Relaxed crystal structures

Mn2Ga2O7 (Fd-3m), relaxed in r2SCAN:
{"group": "Fd-3m", "origin": 2, "cell": {"a": 9.394}, "sites": [["Ga", "16d", 0.5, 0.5, 0.5], ["Mn", "16c", 0, 0, 0], ["O", "48f", 0.3386, 0.125, 0.125], ["O", "8b", 0.375, 0.375, 0.375]]}

Mn2V2O7 (Fdd2), relaxed in r2SCAN:
{"group": "Fdd2", "cell": {"a": 20.302, "b": 8.495, "c": 6.755}, "sites": [["Mn", "16b", 0.1606, 0.3962, 0.75], ["V", "16b", 0.1958, 0.4027, 0.243], ["O", "16b", 0.2436, 0.5584, 0.2862], ["O", "16b", 0.1443, 0.444, 0.0469], ["O", "16b", 0.1537, 0.3418, 0.4535], ["O", "8a", 0, 0, 0.9217]]}

Fe2V2O7 (C2/m), relaxed in r2SCAN:
{"group": "C2/m", "cell": {"a": 6.217, "b": 8.518, "c": 5.033, "beta": 101.12}, "sites": [["Fe", "4g", 0, 0.3142, 0], ["V", "4i", 0.2508, 0, 0.3969], ["O", "2c", 0, 0, 0.5], ["O", "4i", 0.4251, 0, 0.7255], ["O", "8j", 0.2277, 0.1696, 0.196]]}

Fe2V2O7 (P-1), relaxed in r2SCAN:
{"group": "P-1", "cell": {"a": 5.598, "b": 6.915, "c": 6.75, "alpha": 65.76, "beta": 105.07, "gamma": 108.48}, "sites": [["V", "2i", 0.2372, 0.1014, 0.1073], ["Fe", "2i", 0.2135, 0.5851, 0.1333], ["V", "2i", 0.701, 0.2429, 0.4062], ["Fe", "2i", 0.6942, 0.7456, 0.4126], ["O", "2i", 0.0899, 0.8496, 0.0247], ["O", "2i", 0.5875, 0.746, 0.1053], ["O", "2i", 0.8453, 0.4078, 0.1808], ["O", "2i", 0.3259, 0.2955, 0.2715], ["O", "2i", 0.5283, 0.9954, 0.3231], ["O", "2i", 0.0541, 0.8681, 0.4065], ["O", "2i", 0.2976, 0.5747, 0.4556]]}

Fe2V2O7 (P-1), relaxed in r2SCAN:
{"group": "P-1", "cell": {"a": 5.513, "b": 7.003, "c": 6.856, "alpha": 63.68, "beta": 105.46, "gamma": 107.91}, "sites": [["Fe", "2i", 0.2405, 0.1021, 0.1324], ["V", "2i", 0.2014, 0.5973, 0.1324], ["Fe", "2i", 0.6753, 0.2483, 0.3851], ["V", "2i", 0.702, 0.7446, 0.3998], ["O", "2i", 0.1105, 0.84, 0.0449], ["O", "2i", 0.5833, 0.7336, 0.1355], ["O", "2i", 0.8543, 0.4241, 0.1422], ["O", "2i", 0.3182, 0.3064, 0.2852], ["O", "2i", 0.5349, 0.9666, 0.3364], ["O", "2i", 0.0149, 0.8686, 0.3951], ["O", "2i", 0.2754, 0.545, 0.4542]]}
